Relaxed structures: I4/mmm WSi2(110) on F-43m SiGe(110)

5 cells of WSi2(110) on 4 of SiGe(110), with [3-31] along [1-10]; the film is strained by −0.1% and −1.9% in the plane and +0.4% along its normal. The learned potential PET-MAD placed the film on the substrate, for up to three pairs of terminations. DFT then relaxed up to 6 Å on each side of the interface, with the rest of the substrate held and the rest of the film rigid, and the same atoms of each slab alone.

The interface (48 Ge, 8 H, 108 Si and 30 W atoms), relaxed in r2SCAN+rVV10:
194
Lattice="-7.8213 0 0 -3.9106 -11.061 0 0 0 50.4" pbc="T T F"
H -9.77 -7.421 7.035
H -5.859 -7.421 7.035
H -5.859 -1.89 7.035
H -1.949 -1.89 7.035
H -7.808 -10.541 7.065
H -3.897 -10.541 7.065
H -7.808 -5.011 7.065
H -3.897 -5.011 7.065
Si -7.814 -9.662 8.273
Si -3.903 -9.662 8.273
Ge -9.769 -8.313 8.288
Ge -5.858 -8.313 8.288
Si -7.814 -4.132 8.273
Si -3.903 -4.132 8.273
Ge -5.858 -2.783 8.288
Ge -1.948 -2.783 8.288
Ge -11.725 -11.059 10.208
Ge -7.814 -11.059 10.208
Si -9.771 -6.908 10.207
Si -5.86 -6.908 10.207
Ge -7.814 -5.528 10.208
Ge -3.903 -5.528 10.208
Si -5.86 -1.377 10.207
Si -1.95 -1.377 10.207
Si -7.819 -9.677 12.161
Si -3.908 -9.677 12.161
Ge -9.773 -8.294 12.162
Ge -5.862 -8.294 12.162
Si -7.819 -4.147 12.161
Si -3.908 -4.147 12.161
Ge -5.862 -2.764 12.162
Ge -1.952 -2.764 12.162
Si -9.777 -6.913 14.116
Si -5.866 -6.913 14.116
Ge -7.821 -5.53 14.116
Ge -3.911 -5.53 14.116
Si -5.866 -1.383 14.116
Si -1.955 -1.383 14.116
Ge -3.911 0 14.116
Ge 0 0 14.116
Si -7.821 -9.678 16.072
Si -3.911 -9.678 16.072
Ge -9.777 -8.296 16.072
Ge -5.866 -8.296 16.072
Si -7.821 -4.148 16.072
Si -3.911 -4.148 16.072
Ge -5.866 -2.765 16.072
Ge -1.955 -2.765 16.072
Si -9.777 -6.913 18.027
Si -5.866 -6.913 18.027
Ge -7.821 -5.53 18.027
Ge -3.911 -5.53 18.027
Si -5.866 -1.383 18.027
Si -1.955 -1.383 18.027
Ge -3.911 0 18.027
Ge 0 0 18.027
Si -7.821 -9.678 19.982
Si -3.911 -9.678 19.982
Ge -9.777 -8.296 19.982
Ge -5.866 -8.296 19.982
Si -7.821 -4.148 19.982
Si -3.911 -4.148 19.982
Ge -5.866 -2.765 19.982
Ge -1.955 -2.765 19.982
Si -9.777 -6.913 21.937
Si -5.866 -6.913 21.937
Ge -7.821 -5.53 21.937
Ge -3.911 -5.53 21.937
Si -5.866 -1.383 21.937
Si -1.955 -1.383 21.937
Ge -3.911 0 21.937
Ge 0 0 21.937
Si -7.821 -9.678 23.893
Si -3.911 -9.678 23.893
Ge -9.777 -8.296 23.893
Ge -5.866 -8.296 23.893
Si -7.821 -4.148 23.893
Si -3.911 -4.148 23.893
Ge -5.866 -2.765 23.893
Ge -1.955 -2.765 23.893
Si -9.764 -6.875 25.8
Ge -0.017 -0.047 25.785
Si -5.888 -6.884 25.877
Ge -7.843 -5.493 25.876
Ge -3.901 -5.501 25.859
Si -5.882 -1.419 25.867
Si -1.942 -1.421 25.885
Ge -3.896 -0.036 25.859
Si -3.944 -9.585 27.58
Ge -9.751 -8.373 27.618
Si -7.804 -9.729 27.826
Si -3.866 -4.06 27.788
Ge -5.923 -2.854 27.808
Ge -5.896 -8.248 27.86
Si -7.879 -4.246 27.947
Ge -1.915 -2.65 27.98
Ge -11.345 -10.638 29.617
Si -10.193 -7.404 29.713
Ge -3.733 -5.414 29.692
Ge -4.019 -0.219 29.663
Si -5.763 -6.769 29.765
Ge -8.115 -5.927 29.788
Si -6.068 -1.561 29.774
Si -1.66 -1.01 29.902
W -10.753 -8.977 31.879
Si -8.134 -8.999 31.935
Si -5.546 -8.981 31.928
Si -8.182 -4.51 31.852
Si -1.593 -2.425 31.853
Si -9.453 -6.773 32.038
Si -4.275 -6.772 32.028
Si -5.552 -4.52 31.999
Si -4.221 -2.407 31.995
Si -5.495 -0.137 32.016
Si -0.323 -0.132 32.015
W -6.839 -6.775 32.063
W -2.988 -4.589 32.102
W -6.785 -2.33 32.083
W -2.926 -0.15 32.066
Si -6.191 -10.095 34.249
Si -3.571 -10.088 34.239
Si -10.111 -7.89 34.24
W -8.803 -10.075 34.275
Si -7.488 -7.882 34.254
W -4.878 -7.901 34.279
W -8.8 -5.663 34.274
Si -6.199 -5.671 34.255
Si -3.589 -5.666 34.269
Si -7.485 -3.465 34.266
W -4.888 -3.457 34.318
Si -2.288 -3.451 34.263
W -0.969 -1.253 34.264
Si -6.183 -1.249 34.259
Si -3.571 -1.245 34.253
W -10.752 -8.989 36.536
Si -8.15 -8.992 36.545
Si -5.532 -8.985 36.545
Si -9.444 -6.772 36.529
W -6.843 -6.778 36.544
Si -4.24 -6.783 36.543
Si -8.153 -4.569 36.545
Si -5.535 -4.562 36.547
W -2.93 -4.566 36.549
Si -4.237 -2.353 36.545
W -6.843 -2.348 36.548
Si -1.619 -2.346 36.542
Si -5.531 -0.133 36.541
W -2.928 -0.138 36.541
Si -0.327 -0.144 36.529
W -8.797 -10.094 38.812
Si -6.194 -10.099 38.811
Si -3.576 -10.09 38.813
Si -10.104 -7.886 38.811
Si -7.486 -7.878 38.813
W -4.886 -7.882 38.812
W -8.797 -5.67 38.812
Si -6.194 -5.674 38.811
Si -3.576 -5.665 38.813
Si -7.486 -3.453 38.813
W -4.886 -3.458 38.812
Si -2.283 -3.462 38.811
Si -6.194 -1.25 38.811
Si -3.576 -1.241 38.813
W -0.976 -1.246 38.812
W -10.751 -8.988 41.022
W -6.841 -6.775 41.022
W -2.93 -4.563 41.022
W -6.841 -2.351 41.022
W -2.93 -0.139 41.022
Si -8.145 -8.984 41.097
Si -5.536 -8.991 41.098
Si -9.446 -6.779 41.098
Si -4.234 -6.772 41.097
Si -8.145 -4.56 41.097
Si -5.536 -4.567 41.098
Si -1.625 -2.355 41.098
Si -4.234 -2.348 41.097
Si -5.536 -0.142 41.098
Si -0.323 -0.135 41.097
W -8.792 -10.094 43.23
W -4.881 -7.882 43.23
W -8.792 -5.67 43.23
W -4.881 -3.457 43.23
W -0.971 -1.245 43.23
Si -11.375 -10.072 43.406
Si -6.212 -10.115 43.397
Si -10.122 -7.902 43.397
Si -7.465 -7.86 43.406
Si -6.212 -5.69 43.397
Si -3.554 -5.647 43.406
Si -2.301 -3.478 43.397
Si -7.465 -3.435 43.406
Si -6.212 -1.266 43.397
Si -3.554 -1.223 43.406

The strained slab of I4/mmm WSi2(110) alone (60 Si and 30 W atoms), relaxed in r2SCAN+rVV10:
90
Lattice="-7.8213 0 0 -3.9106 -11.061 0 0 0 25.6" pbc="T T F"
Si -8.201 -9.015 7.067
Si -5.493 -8.956 7.067
Si -4.29 -6.803 7.067
Si -9.404 -6.743 7.067
Si -8.201 -4.591 7.067
Si -5.493 -4.531 7.067
Si -4.29 -2.379 7.067
Si -1.582 -2.319 7.067
Si -0.38 -0.166 7.067
Si -5.493 -0.107 7.067
W -10.758 -8.986 7.203
W -6.847 -6.773 7.203
W -2.936 -4.561 7.203
W -6.847 -2.349 7.203
W -2.936 -0.137 7.203
W -8.803 -10.092 9.41
Si -6.205 -10.098 9.36
Si -3.58 -10.087 9.359
Si -10.115 -7.886 9.36
Si -7.49 -7.875 9.359
W -4.892 -7.88 9.41
W -8.803 -5.668 9.41
Si -6.205 -5.673 9.36
Si -3.58 -5.663 9.359
Si -7.49 -3.451 9.359
W -4.892 -3.456 9.41
Si -2.294 -3.461 9.36
Si -6.205 -1.249 9.36
Si -3.58 -1.239 9.359
W -0.982 -1.244 9.41
W -10.759 -8.988 11.66
Si -8.154 -8.988 11.657
Si -5.542 -8.988 11.656
Si -9.452 -6.776 11.656
W -6.848 -6.776 11.66
Si -4.244 -6.776 11.657
Si -8.154 -4.564 11.657
Si -5.542 -4.563 11.656
W -2.938 -4.564 11.66
W -6.848 -2.351 11.66
Si -4.244 -2.352 11.657
Si -1.631 -2.351 11.656
Si -5.542 -0.139 11.656
W -2.938 -0.139 11.66
Si -0.333 -0.139 11.657
W -8.805 -10.096 13.927
Si -6.201 -10.1 13.926
Si -3.583 -10.091 13.928
Si -10.112 -7.888 13.926
Si -7.494 -7.879 13.928
W -4.894 -7.883 13.927
W -8.805 -5.671 13.927
Si -6.201 -5.676 13.926
Si -3.583 -5.667 13.928
Si -7.494 -3.454 13.928
W -4.894 -3.459 13.927
Si -2.29 -3.463 13.926
Si -6.201 -1.251 13.926
Si -3.583 -1.242 13.928
W -0.983 -1.247 13.927
W -10.759 -8.989 16.137
W -6.848 -6.777 16.137
W -2.938 -4.564 16.137
W -6.848 -2.352 16.137
W -2.938 -0.14 16.137
Si -8.152 -8.985 16.212
Si -5.543 -8.992 16.213
Si -9.454 -6.78 16.213
Si -4.241 -6.773 16.212
Si -8.152 -4.561 16.212
Si -5.543 -4.568 16.213
Si -1.633 -2.356 16.213
Si -4.241 -2.349 16.212
Si -5.543 -0.144 16.213
Si -0.331 -0.137 16.212
W -8.799 -10.095 18.345
W -4.889 -7.883 18.345
W -8.799 -5.671 18.345
W -4.889 -3.459 18.345
W -0.978 -1.246 18.345
Si -6.219 -10.116 18.512
Si -3.562 -10.073 18.521
Si -10.13 -7.904 18.512
Si -7.472 -7.861 18.521
Si -6.219 -5.691 18.512
Si -3.562 -5.649 18.521
Si -2.308 -3.479 18.512
Si -7.472 -3.436 18.521
Si -6.219 -1.267 18.512
Si -3.562 -1.224 18.521
